Relaxed point defects in TiTa3C4 (Pm-3m)

Each is one defect in a periodic cell, named by the atoms that it adds and removes. Nearby atoms may have rearranged, and its site needn't be the most stable one. Unless it was free, the lattice is the bulk crystal's, which may come from another functional.

Cu in place of one Ti atom (C36CuTa27Ti8), relaxed in r2SCAN:
72
Lattice="0 -4.4331 -8.8663 -8.8663 0 4.4331 -4.4331 8.8663 0" pbc="T T T"
Ta -4.432 -2.237 -6.654
C -2.217 -2.217 -6.65
C -4.431 -0.007 -6.65
Ta -2.214 0.007 -6.672
C -6.649 2.214 -6.652
Ta -4.435 2.229 -6.683
Ta -6.614 4.424 -6.681
C -4.431 4.432 -6.576
Ta -6.66 -2.234 -4.437
C -4.427 -2.214 -4.435
Ta -2.196 -2.215 -4.433
C -8.868 -2.144 -4.44
C -6.644 0.001 -4.441
Ti -4.432 0.005 -4.431
C -2.217 -0.003 -4.441
Ti -8.86 0.054 -4.426
Ta -11.111 2.25 -4.433
C -8.866 2.227 -4.44
Ta -6.627 2.227 -4.433
C -4.425 2.213 -4.433
Ta -2.217 2.212 -4.434
C -11.008 4.434 -4.438
Ti -8.811 4.424 -4.428
C -6.638 4.44 -4.434
Ti -4.441 4.429 -4.379
Cu -8.69 -4.258 -4.254
Ta -8.866 -2.231 -2.246
C -6.647 -2.22 -2.218
Ta -4.43 -2.213 -2.215
C -8.871 -0.001 -2.231
Ta -6.66 0.004 -2.233
C -4.434 -0.008 -2.22
Ta -2.187 -0.005 -2.197
C -11.085 2.217 -2.217
Ta -8.863 2.233 -2.228
C -6.648 2.219 -2.219
Ta -4.432 2.193 -2.205
C -2.216 2.216 -2.221
Ta -11.1 4.427 -2.228
C -8.864 4.441 -2.213
Ta -6.638 4.431 -2.195
C -4.426 4.431 -2.207
C -6.652 6.647 -2.219
Ta -4.438 6.678 -2.178
Ti -8.858 0.007 -0.055
C -8.865 -2.216 -0.001
C -6.663 -0.006 -0.001
Ti -4.488 0.008 -0.005
C -2.277 -0.006 -0.004
C -8.872 2.219 -0.002
Ta -6.668 2.203 -0.001
C -4.432 2.202 0.005
Ta -2.194 2.173 -0.006
C -11.079 4.434 0.005
Ti -8.859 4.43 -0.002
C -6.651 4.43 0.005
Ti -4.437 4.376 -0.011
C -2.215 4.43 -0.002
C -8.872 6.649 0.001
C -4.435 6.586 -0.002
Ta -11.101 6.654 -0.003
Ta -6.628 6.678 -0.002
C -8.871 -0.003 2.154
Ta -6.69 -0.002 2.234
C -4.433 0.001 2.216
Ta -8.868 2.19 2.235
C -6.649 2.219 2.217
Ta -11.081 4.433 2.235
C -8.867 4.437 2.214
Ta -6.65 4.437 2.211
C -11.081 6.646 2.215
Ta -8.861 6.671 2.216

Cu in place of one Ta atom (C36CuTa26Ti9), relaxed in r2SCAN:
72
Lattice="0 -4.4331 -8.8663 -8.8663 0 4.4331 -4.4331 8.8663 0" pbc="T T T"
Ta -4.501 -2.206 -6.654
C -2.25 -2.227 -6.653
Ta -2.175 -0.052 -6.656
Ta -4.444 2.146 -6.667
C -4.432 4.378 -6.65
Ta -6.607 4.473 -6.651
C -4.424 -0.019 -6.642
C -6.646 2.217 -6.639
C -8.87 -2.221 -4.481
Ta -2.165 -2.225 -4.475
Ti -4.424 4.452 -4.473
Ti -8.868 -4.395 -4.387
Ta -6.706 -2.218 -4.399
C -4.429 -2.218 -4.433
C -11.07 -0.002 -4.435
Ti -8.871 -0.027 -4.404
C -6.655 0 -4.431
Ti -4.429 -0.025 -4.433
C -2.207 -0.001 -4.435
Ta -11.078 2.217 -4.412
C -8.865 2.228 -4.438
Ta -6.647 2.219 -4.436
C -4.429 2.203 -4.43
C -11.088 4.431 -4.435
C -6.639 4.431 -4.437
Ti -8.864 4.458 -4.436
C -4.426 6.647 -4.377
C -6.608 -2.214 -2.222
Ta -6.675 -0.038 -2.224
C -4.427 0.002 -2.218
Ta -2.193 -0.001 -2.214
C -8.864 0.064 -2.223
C -11.081 2.214 -2.218
C -6.646 2.213 -2.229
Ta -4.441 2.219 -2.198
C -2.217 2.211 -2.222
Ta -8.854 2.284 -2.203
C -8.869 4.447 -2.226
Ta -6.622 4.448 -2.218
C -4.418 4.428 -2.212
Ta -11.135 4.48 -2.22
Ta -8.794 6.635 -2.212
Ta -4.454 6.638 -2.157
C -6.631 6.66 -2.224
Cu -8.796 -2.022 -2.042
Ti -8.864 -0.026 -0.039
C -6.653 -0.004 -0.003
Ti -4.428 0.001 0.001
C -2.208 0.001 0
Ta -11.083 2.222 -0.023
C -8.874 2.22 -0.016
Ta -6.66 2.22 -0.018
C -4.43 2.206 0.002
Ta -2.163 2.21 0.029
C -11.092 4.434 -0.002
C -6.647 4.433 -0.002
Ti -4.414 4.403 0.015
Ti -8.88 4.459 -0.016
Ta -11.119 6.647 -0.029
Ta -6.634 6.647 0.02
C -4.42 6.643 0.01
C -8.866 6.659 -0.003
C -8.863 0 2.214
Ta -6.668 0.003 2.215
Ta -8.844 2.23 2.154
C -6.666 2.206 2.221
Ta -11.082 4.431 2.218
C -8.875 4.439 2.21
Ta -6.668 4.415 2.218
C -11.076 6.654 2.219
Ta -8.845 6.65 2.199
C -8.87 8.864 2.216

Cu in place of one C atom (C35CuTa27Ti9), relaxed in r2SCAN:
72
Lattice="0 -4.4331 -8.8663 -8.8663 0 4.4331 -4.4331 8.8663 0" pbc="T T T"
C -6.65 2.215 -6.652
Ta -4.407 2.243 -6.668
Ta -4.46 -2.243 -6.631
C -2.216 -2.215 -6.648
C -4.433 0 -6.65
Ta -2.213 -0.006 -6.626
Ta -6.65 4.433 -6.65
C -4.441 4.433 -6.639
C -8.874 -2.207 -4.432
C -4.423 -2.202 -4.433
Ta -2.214 -2.201 -4.428
C -0.005 -2.218 -4.433
Ta -6.645 -2.038 -4.436
Ti -8.866 0 -4.433
C -6.647 0.039 -4.439
Ti -4.411 0.003 -4.436
C -2.215 -0.002 -4.433
Ta -11.088 2.038 -4.43
C -8.859 2.207 -4.435
Ta -6.637 2.201 -4.435
C -4.433 2.213 -4.433
Ta -2.222 2.191 -4.426
Cu -11.083 4.433 -4.433
Ti -8.701 4.44 -4.43
C -6.626 4.437 -4.431
Ti -4.462 4.44 -4.425
Ta -8.833 -2.246 -2.246
C -6.651 -2.21 -2.21
Ta -4.468 -2.233 -2.242
C -8.867 -0.001 -2.213
Ta -6.65 0.014 -2.197
C -4.429 0 -2.216
Ta -2.221 -0.003 -2.227
C -11.079 2.205 -2.204
Ta -8.882 2.241 -2.247
C -6.653 2.22 -2.214
Ta -4.433 2.217 -2.217
C -2.214 2.213 -2.219
C -8.856 4.435 -2.203
Ta -6.645 4.436 -2.206
C -4.437 4.433 -2.217
C -6.65 6.65 -2.217
Ta -4.399 6.666 -2.191
Ta -11.079 4.425 -2.04
Ti -8.892 -0.006 -0.007
C -6.653 0.005 -0.036
Ti -4.404 -0.007 -0.009
C -2.24 -0.004 -0.002
Ti -0.165 -0.006 -0.003
C -8.866 2.217 0
Ta -6.644 2.242 -0.008
C -4.433 2.22 0
Ta -2.229 2.232 0.002
C -11.08 4.428 0.036
Ti -8.841 4.44 0.007
C -6.651 4.435 0
Ti -4.455 4.431 0.003
C -2.219 4.394 0.006
Ta -11.083 6.65 0
Ta -6.653 6.634 -0.005
C -4.443 6.635 0
C -8.861 6.651 0
Ta -6.653 0.008 2.04
C -8.876 -0.002 2.203
C -4.425 0 2.206
Ta -8.851 2.192 2.247
C -6.654 2.228 2.204
Ta -11.082 4.42 2.197
C -8.866 4.434 2.213
Ta -6.654 4.439 2.193
C -11.081 6.643 2.21
Ta -8.9 6.679 2.246

Mg in place of one Ti atom (C36MgTa27Ti8), relaxed in r2SCAN:
72
Lattice="0 -4.4331 -8.8663 -8.8663 0 4.4331 -4.4331 8.8663 0" pbc="T T T"
Ta -2.212 0.004 -6.656
Ta -4.428 2.223 -6.659
Ta -6.632 4.433 -6.656
C -4.43 -4.431 -6.648
Ta -4.43 -2.222 -6.65
C -2.215 -2.213 -6.646
Ta -6.647 0.003 -6.649
C -4.429 -0.002 -6.648
C -6.647 2.216 -6.648
C -4.428 4.436 -6.603
Mg -8.863 -4.431 -4.432
C -8.863 -2.169 -4.434
Ta -6.651 -2.224 -4.432
C -4.426 -2.215 -4.433
Ta -2.206 -2.215 -4.431
C -11.079 0.002 -4.432
Ti -8.859 0.034 -4.425
C -6.645 0.003 -4.436
Ti -4.433 0.005 -4.429
C -2.214 0.001 -4.435
Ta -11.087 2.233 -4.43
C -8.862 2.229 -4.435
Ta -6.638 2.224 -4.431
C -4.426 2.218 -4.43
C -11.034 4.437 -4.433
Ti -8.831 4.428 -4.428
C -6.636 4.438 -4.431
Ti -4.436 4.432 -4.4
Ta -8.862 -2.222 -2.23
C -6.644 -2.214 -2.214
Ta -4.429 -2.214 -2.215
C -8.866 0.002 -2.226
Ta -6.652 0.002 -2.223
C -4.431 -0.002 -2.216
Ta -2.203 0.001 -2.21
C -11.079 2.217 -2.212
Ta -8.863 2.226 -2.221
C -6.646 2.219 -2.216
Ta -4.429 2.21 -2.21
C -2.214 2.22 -2.218
Ta -11.089 4.436 -2.22
C -8.862 4.439 -2.214
Ta -6.642 4.435 -2.206
C -4.427 4.434 -2.205
C -6.649 6.651 -2.217
Ta -4.431 6.659 -2.2
C -8.863 -2.215 0.001
Ti -8.856 0.006 -0.031
C -6.657 -0.001 0.001
Ti -4.462 0.009 -0.002
C -2.258 0 0.001
Ta -11.08 2.218 0.001
C -8.867 2.219 0
Ta -6.654 2.213 0.001
C -4.43 2.208 0.004
Ta -2.206 2.203 0
C -11.079 4.436 0.005
Ti -8.86 4.432 -0.002
C -6.647 4.433 0.005
Ti -4.433 4.403 -0.005
C -4.43 6.607 0.003
Ta -11.087 6.653 -0.001
C -8.866 6.651 0.002
Ta -6.641 6.662 0.002
C -8.864 0.002 2.173
Ta -6.661 0.003 2.225
Ta -8.864 2.213 2.228
C -6.645 2.221 2.217
Ta -11.08 4.435 2.226
C -8.863 4.438 2.218
C -11.077 6.649 2.216
Ta -8.862 6.659 2.219

Mg in place of one Ta atom (C36MgTa26Ti9), relaxed in r2SCAN:
72
Lattice="0 -4.4331 -8.8663 -8.8663 0 4.4331 -4.4331 8.8663 0" pbc="T T T"
Ta -4.436 2.173 -6.657
C -4.432 -4.431 -6.648
Ta -4.472 -2.206 -6.65
C -2.238 -2.218 -6.647
C -4.426 -0.013 -6.643
Ta -2.185 -0.027 -6.649
C -6.645 2.219 -6.642
C -4.429 4.395 -6.646
Ta -6.623 4.459 -6.645
C -8.866 -2.215 -4.469
Ta -2.179 -2.217 -4.451
Ti -4.424 4.447 -4.452
Ti -8.863 -4.412 -4.403
Ta -6.681 -2.213 -4.413
C -4.429 -2.214 -4.432
C -11.074 0.003 -4.435
Ti -8.869 -0.011 -4.411
C -6.649 0.005 -4.432
Ti -4.428 -0.012 -4.431
C -2.211 0.005 -4.429
Ta -11.078 2.218 -4.42
C -8.864 2.225 -4.436
Ta -6.646 2.219 -4.433
C -4.428 2.212 -4.428
C -11.081 4.433 -4.434
Ti -8.863 4.449 -4.433
C -6.644 4.432 -4.431
C -4.427 6.653 -4.394
Mg -8.863 -2.215 -2.215
C -6.621 -2.211 -2.217
C -8.863 0.042 -2.218
Ta -6.669 -0.021 -2.219
C -4.427 0.002 -2.216
Ta -2.201 0.002 -2.214
C -11.079 2.218 -2.216
C -6.648 2.217 -2.222
Ta -4.44 2.22 -2.204
C -2.214 2.215 -2.217
Ta -8.855 2.263 -2.207
Ta -6.633 4.445 -2.216
C -4.423 4.432 -2.211
Ta -11.108 4.463 -2.214
C -8.866 4.45 -2.221
Ta -8.821 6.644 -2.214
Ta -4.441 6.642 -2.176
C -6.63 6.658 -2.218
Ti -8.863 -0.017 -0.027
C -6.648 0.002 0.002
Ti -4.429 0.002 0.001
C -2.212 0.002 0.001
Ta -11.082 2.22 -0.011
C -8.869 2.22 -0.012
Ta -6.656 2.219 -0.008
C -4.429 2.212 0.004
Ta -2.184 2.216 0.02
C -11.084 4.434 0.004
C -6.647 4.435 0.001
Ti -4.417 4.418 0.012
Ti -8.876 4.452 -0.01
C -4.424 6.65 0.014
Ta -11.109 6.654 -0.016
C -8.864 6.658 -0.002
Ta -6.637 6.652 0.012
C -8.863 0.002 2.218
Ta -6.658 0.004 2.216
Ta -8.85 2.228 2.179
C -6.662 2.212 2.221
Ta -11.08 4.434 2.218
C -8.87 4.439 2.214
Ta -6.66 4.425 2.218
C -11.079 6.655 2.219
Ta -8.854 6.65 2.206

Mg in place of one C atom (C35MgTa27Ti9), relaxed in r2SCAN:
72
Lattice="0 -4.4331 -8.8663 -8.8663 0 4.4331 -4.4331 8.8663 0" pbc="T T T"
C -6.651 2.219 -6.654
Ta -4.406 2.239 -6.665
Ta -4.46 -2.239 -6.634
C -2.215 -2.219 -6.645
C -4.433 0 -6.65
Ta -2.21 -0.014 -6.619
Ta -6.65 4.433 -6.65
C -4.433 4.431 -6.646
C -8.866 -2.216 -4.432
C -4.429 -2.205 -4.434
Ta -2.209 -2.196 -4.428
C -0.004 -2.218 -4.433
Ta -6.643 -1.959 -4.439
Ti -8.866 0 -4.433
Ti -4.403 0.005 -4.438
C -2.216 -0.002 -4.431
C -6.644 0.067 -4.441
Ta -11.089 1.959 -4.427
C -8.867 2.216 -4.434
Ta -6.633 2.204 -4.438
C -4.432 2.212 -4.433
Ta -2.22 2.18 -4.421
Mg -11.083 4.433 -4.433
Ti -8.63 4.443 -4.43
C -6.605 4.439 -4.43
Ti -4.467 4.442 -4.419
Ta -8.83 -2.246 -2.246
C -6.651 -2.215 -2.217
Ta -4.469 -2.23 -2.24
C -8.867 -0.001 -2.214
Ta -6.654 0.022 -2.197
C -4.428 0 -2.218
Ta -2.222 -0.007 -2.231
C -11.079 2.207 -2.205
Ta -8.883 2.24 -2.243
C -6.653 2.225 -2.214
Ta -4.433 2.217 -2.217
C -2.213 2.208 -2.219
C -8.863 4.435 -2.209
Ta -6.645 4.441 -2.203
C -4.438 4.433 -2.215
C -6.65 6.65 -2.217
Ta -4.397 6.663 -2.193
Ta -11.078 4.422 -1.961
C -6.653 0.008 -0.063
Ti -8.897 -0.01 -0.012
Ti -4.399 -0.009 -0.014
C -2.261 -0.006 -0.003
Ti -0.236 -0.01 -0.003
C -8.866 2.217 0
C -4.434 2.222 0
Ta -2.233 2.23 0.004
Ta -6.646 2.253 -0.013
Ti -8.835 4.443 0.012
C -6.65 4.435 -0.002
Ti -4.463 4.428 0.005
C -2.222 4.366 0.008
Ta -11.083 6.65 0
Ta -6.657 6.629 -0.005
C -4.437 6.638 0.001
C -8.862 6.651 0
C -11.08 4.425 0.063
Ta -6.655 0.011 1.961
C -8.869 -0.002 2.209
C -4.434 0.002 2.212
Ta -8.85 2.193 2.243
C -6.653 2.226 2.205
Ta -11.079 4.411 2.197
C -8.865 4.434 2.214
Ta -6.657 4.447 2.186
C -11.082 6.649 2.217
Ta -8.903 6.679 2.246

Os in place of one Ti atom (C36OsTa27Ti8), relaxed in r2SCAN:
72
Lattice="0 -4.4331 -8.8663 -8.8663 0 4.4331 -4.4331 8.8663 0" pbc="T T T"
C -2.207 -2.22 -6.654
Ta -2.217 -0.002 -6.655
C -6.642 2.224 -6.655
Ta -4.423 2.223 -6.654
Ta -6.635 4.436 -6.66
C -4.43 -4.431 -6.648
Ta -4.426 -2.221 -6.644
Ta -6.647 0.002 -6.649
C -4.43 0.004 -6.647
C -4.429 4.434 -6.626
C -8.861 -2.192 -4.433
Ta -6.65 -2.22 -4.439
C -4.432 -2.214 -4.432
Ta -2.207 -2.21 -4.435
C -11.08 0.002 -4.432
Ti -8.849 0.042 -4.413
C -6.643 -0.002 -4.433
Ti -4.44 0.012 -4.422
C -2.214 0.002 -4.43
Ta -11.09 2.23 -4.432
C -8.867 2.211 -4.434
Ta -6.635 2.218 -4.441
C -4.429 2.216 -4.436
Os -13.297 4.433 -4.432
C -11.057 4.436 -4.43
Ti -8.822 4.416 -4.418
C -6.654 4.437 -4.436
Ti -4.449 4.421 -4.392
Ta -8.862 -2.226 -2.227
C -6.652 -2.221 -2.219
Ta -4.43 -2.214 -2.215
C -8.864 -0.002 -2.207
Ta -6.647 -0.006 -2.226
C -4.426 0.001 -2.218
Ta -2.207 -0.005 -2.211
C -11.086 2.222 -2.221
Ta -8.871 2.229 -2.215
C -6.646 2.219 -2.216
Ta -4.421 2.207 -2.215
C -2.207 2.214 -2.21
Ta -11.084 4.442 -2.219
C -8.867 4.436 -2.213
Ta -6.647 4.444 -2.204
C -4.428 4.439 -2.223
C -6.641 6.658 -2.211
Ta -4.429 6.664 -2.204
C -8.863 -2.215 0.001
Ti -8.844 0.016 -0.038
C -6.638 0 0.006
Ti -4.469 0.021 -0.013
C -2.236 0.001 0
Ta -11.079 2.218 0.001
C -8.864 2.222 0.005
Ta -6.658 2.218 0.009
C -4.425 2.227 0.003
Ta -2.201 2.207 0.001
C -11.078 4.435 -0.001
Ti -8.853 4.425 -0.009
C -6.649 4.439 0.002
Ti -4.444 4.396 -0.018
Ta -11.086 6.648 0.005
C -4.431 6.628 0.002
C -8.86 6.65 0.002
Ta -6.642 6.658 0.008
C -8.863 0.003 2.195
Ta -6.658 0.003 2.229
Ta -8.87 2.215 2.223
C -6.65 2.213 2.224
Ta -11.075 4.438 2.224
C -8.863 4.433 2.217
C -11.085 6.657 2.223
Ta -8.866 6.658 2.214

Os in place of one Ta atom (C36OsTa26Ti9), relaxed in r2SCAN:
72
Lattice="0 -4.4331 -8.8663 -8.8663 0 4.4331 -4.4331 8.8663 0" pbc="T T T"
Ta -4.485 -2.199 -6.661
C -2.22 -2.219 -6.651
Ta -2.194 -0.02 -6.65
Ta -4.443 2.181 -6.672
C -4.43 -4.43 -6.648
C -4.424 0.007 -6.646
C -6.649 2.224 -6.643
Ta -6.638 4.446 -6.645
C -4.435 4.428 -6.648
Ta -2.195 -2.218 -4.459
Ti -4.426 4.45 -4.453
Ti -8.866 -4.406 -4.406
C -8.869 -2.215 -4.439
Ta -6.671 -2.215 -4.407
C -4.433 -2.217 -4.433
C -11.069 -0.005 -4.428
Ti -8.873 -0.017 -4.413
C -6.66 -0.005 -4.426
Ti -4.43 -0.014 -4.429
C -2.205 -0.007 -4.439
Ta -11.074 2.219 -4.426
C -8.868 2.217 -4.433
Ta -6.65 2.217 -4.433
C -4.432 2.216 -4.433
Ta -2.226 2.214 -4.44
C -11.094 4.44 -4.428
Ti -8.87 4.447 -4.438
C -6.639 4.438 -4.44
C -4.431 6.648 -4.427
Os -8.866 -2.217 -2.217
C -6.646 -2.214 -2.215
C -8.865 0.005 -2.218
Ta -6.662 -0.013 -2.221
C -4.436 -0.003 -2.218
Ta -2.209 0.008 -2.218
C -11.083 2.217 -2.217
C -6.65 2.209 -2.223
Ta -4.445 2.22 -2.2
C -2.214 2.215 -2.213
Ta -8.856 2.252 -2.194
C -8.875 4.427 -2.22
Ta -6.635 4.429 -2.221
C -4.427 4.432 -2.219
Ta -11.106 4.453 -2.216
Ta -8.815 6.632 -2.206
Ta -4.458 6.639 -2.181
C -6.652 6.653 -2.227
Ti -8.866 -0.027 -0.027
C -6.661 -0.008 -0.005
Ti -4.433 0 0
C -2.206 0.008 0.005
C -8.871 2.212 0.009
Ta -6.648 2.212 -0.012
C -4.426 2.214 0.002
Ta -2.203 2.212 0.016
C -11.096 4.438 -0.005
Ti -8.879 4.45 -0.006
C -6.65 4.433 0
Ti -4.42 4.416 0.006
Ta -11.096 6.655 -0.016
C -8.873 6.652 -0.002
Ta -6.651 6.655 0.012
C -4.428 6.654 -0.009
C -8.866 0 2.217
Ta -6.658 -0.008 2.218
Ta -8.841 2.227 2.181
C -6.648 2.213 2.227
Ta -11.083 4.433 2.217
C -8.873 4.435 2.219
Ta -6.664 4.437 2.221
Ta -8.855 6.646 2.2
C -11.085 6.651 2.213

Os in place of one C atom (C35OsTa27Ti9), relaxed in r2SCAN:
72
Lattice="0 -4.4331 -8.8663 -8.8663 0 4.4331 -4.4331 8.8663 0" pbc="T T T"
Ta -4.4 2.243 -6.662
Ta -4.46 -2.238 -6.636
C -2.213 -2.221 -6.648
C -4.429 0.002 -6.649
Ta -2.207 -0.021 -6.62
C -6.646 2.225 -6.649
Ta -6.647 4.435 -6.648
C -4.448 4.433 -6.614
C -8.883 -2.189 -4.433
C -4.406 -2.178 -4.43
Ta -2.206 -2.196 -4.44
Ta -6.636 -2.009 -4.444
Ti -8.863 0.001 -4.432
Ti -4.397 0.02 -4.435
C -2.21 0 -4.431
C -6.642 0.061 -4.444
Ta -11.088 2.014 -4.421
C -8.843 2.192 -4.431
Ta -6.632 2.216 -4.441
C -4.427 2.221 -4.425
Ta -2.212 2.186 -4.417
Os -11.083 4.436 -4.431
Ti -8.7 4.446 -4.427
C -6.616 4.448 -4.426
Ti -4.451 4.44 -4.408
Ta -8.827 -2.242 -2.238
C -6.644 -2.189 -2.199
Ta -4.462 -2.227 -2.236
C -8.864 0.002 -2.216
Ta -6.649 0.027 -2.208
C -4.427 0.008 -2.219
Ta -2.219 -0.002 -2.234
C -11.078 2.189 -2.186
Ta -8.882 2.242 -2.238
C -6.645 2.227 -2.22
Ta -4.43 2.218 -2.215
C -2.214 2.209 -2.21
C -8.839 4.436 -2.183
Ta -6.64 4.439 -2.198
C -4.432 4.428 -2.212
C -6.646 6.652 -2.215
Ta -4.398 6.665 -2.195
Ta -11.071 4.428 -2.015
C -6.654 0.007 -0.054
Ti -8.894 -0.007 -0.018
Ti -4.408 -0.003 -0.023
C -2.246 -0.011 -0.005
Ti -0.165 -0.01 -0.004
C -8.863 2.219 0.001
C -4.432 2.216 -0.005
Ta -2.227 2.221 0.01
Ta -6.647 2.252 -0.013
Ti -8.833 4.444 0.022
C -6.649 4.437 0
Ti -4.462 4.418 0.004
C -2.217 4.377 0.013
C -13.297 6.65 0.002
Ta -6.654 6.632 0.009
C -4.453 6.615 -0.001
Ta -11.079 6.651 0.001
C -8.862 6.653 0
C -11.072 4.43 0.058
Ta -6.653 0.008 2.019
C -8.887 0.001 2.185
C -4.411 0.004 2.183
Ta -8.841 2.194 2.241
C -6.647 2.248 2.188
Ta -11.076 4.41 2.211
C -8.862 4.435 2.219
Ta -6.651 4.458 2.19
C -11.081 6.626 2.202
Ta -8.898 6.679 2.24

Ca in place of one Ti atom (C36CaTa27Ti8), relaxed in r2SCAN:
72
Lattice="0 -4.4331 -8.8663 -8.8663 0 4.4331 -4.4331 8.8663 0" pbc="T T T"
Ta -2.217 0 -6.652
Ta -4.433 -2.219 -6.649
C -2.218 -2.215 -6.648
C -4.434 -0.007 -6.646
C -6.65 2.214 -6.648
Ta -4.43 2.206 -6.641
Ta -6.654 4.433 -6.641
C -4.43 4.432 -6.535
Ta -6.639 -2.208 -4.436
C -4.427 -2.213 -4.432
Ta -2.214 -2.216 -4.433
C 0 -2.217 -4.433
C -8.866 -2.102 -4.436
Ti -8.862 0.035 -4.43
C -6.646 0.006 -4.437
Ti -4.436 0.003 -4.43
C -2.22 0.001 -4.44
Ta -11.074 2.212 -4.433
C -8.86 2.231 -4.435
Ta -6.644 2.218 -4.434
C -4.429 2.213 -4.427
Ta -2.217 2.217 -4.433
C -10.968 4.436 -4.432
Ti -8.831 4.43 -4.429
C -6.636 4.435 -4.427
Ti -4.437 4.429 -4.398
Ta -8.866 -2.207 -2.212
C -6.647 -2.215 -2.216
Ta -4.433 -2.217 -2.217
C -8.868 0.006 -2.231
Ta -6.651 -0.001 -2.222
C -4.439 -0.004 -2.221
Ta -2.225 -0.003 -2.227
C -11.082 2.216 -2.214
Ta -8.867 2.222 -2.218
C -6.65 2.217 -2.217
Ta -4.432 2.211 -2.215
C -2.218 2.217 -2.219
Ta -11.074 4.436 -2.206
C -8.86 4.437 -2.213
Ta -6.648 4.434 -2.211
C -4.431 4.427 -2.202
C -6.652 6.648 -2.217
Ta -4.434 6.641 -2.221
Ti -8.863 0.004 -0.035
C -6.664 -0.002 -0.006
Ti -4.468 0.003 -0.004
C -2.331 -0.003 -0.001
Ca 0 0 0
C -8.87 2.221 -0.006
Ta -6.655 2.215 0.001
C -4.44 2.202 0.002
Ta -2.226 2.221 -0.001
C -11.079 4.432 0.007
Ti -8.863 4.43 -0.003
C -6.654 4.427 0.004
Ti -4.437 4.398 -0.003
C -2.217 4.433 0
C -4.434 6.535 0.003
Ta -11.086 6.649 0
C -8.873 6.646 -0.001
Ta -6.66 6.641 0.003
C -8.869 0.001 2.102
Ta -6.645 0.001 2.207
C -4.433 0 2.217
Ta -8.87 2.227 2.208
C -6.649 2.219 2.215
Ta -11.082 4.433 2.219
C -8.865 4.44 2.213
Ta -6.65 4.433 2.217
C -11.081 6.648 2.215
Ta -8.866 6.652 2.216

Ca in place of one Ta atom (C36CaTa26Ti9), relaxed in r2SCAN:
72
Lattice="0 -4.4331 -8.8663 -8.8663 0 4.4331 -4.4331 8.8663 0" pbc="T T T"
Ta -4.478 -2.21 -6.651
Ta -4.437 2.167 -6.652
C -2.303 -2.221 -6.648
C -4.432 -0.021 -6.643
Ta -2.202 -0.012 -6.65
C -6.648 2.214 -6.641
C -4.431 4.331 -6.645
Ta -6.64 4.442 -6.645
C -8.869 -2.215 -4.534
Ta -6.664 -2.213 -4.428
C -4.429 -2.215 -4.432
Ta -2.194 -2.216 -4.436
Ti -8.869 0.005 -4.427
C -6.647 0.006 -4.434
Ti -4.429 -0.01 -4.431
C -2.214 0.005 -4.429
Ta -11.079 2.218 -4.42
C -8.864 2.228 -4.439
Ta -6.645 2.219 -4.433
C -4.428 2.209 -4.425
Ti -13.296 4.439 -4.418
C -11.079 4.432 -4.435
Ti -8.863 4.447 -4.434
C -6.645 4.431 -4.429
Ti -4.423 4.433 -4.436
C -4.426 6.652 -4.33
Ca -8.863 -2.215 -2.216
C -6.558 -2.21 -2.217
Ta -6.651 -0.005 -2.219
C -4.423 0.005 -2.215
Ta -2.202 0.002 -2.213
C -8.864 0.106 -2.22
C -11.079 2.219 -2.216
C -6.646 2.223 -2.223
Ta -4.439 2.221 -2.207
C -2.217 2.216 -2.222
Ta -8.855 2.271 -2.212
Ta -6.632 4.445 -2.214
C -4.423 4.429 -2.208
Ta -11.088 4.45 -2.215
C -8.86 4.458 -2.221
Ta -8.815 6.648 -2.212
Ta -4.436 6.642 -2.167
C -6.623 6.658 -2.211
Ti -8.862 -0.001 -0.013
C -6.645 0.004 0.002
Ti -4.43 0.002 0.002
C -2.215 0 0
Ta -11.083 2.219 -0.01
C -8.87 2.225 -0.019
Ta -6.654 2.219 -0.01
C -4.433 2.211 0.002
Ta -2.202 2.214 0.004
C -11.08 4.434 0.005
C -6.647 4.435 0.001
Ti -4.422 4.418 0.011
Ti -8.871 4.452 -0.007
C -4.424 6.645 0.021
Ta -11.09 6.656 -0.001
C -8.859 6.658 0
Ta -6.637 6.651 0.014
C -8.863 0.002 2.217
Ta -6.657 0.001 2.216
Ta -8.855 2.228 2.171
C -6.669 2.211 2.214
Ta -11.08 4.436 2.218
C -8.87 4.441 2.21
Ta -6.661 4.427 2.217
Ta -8.856 6.648 2.21
C -11.075 6.654 2.224
C -8.868 8.865 2.218
C -11.078 4.436 4.43
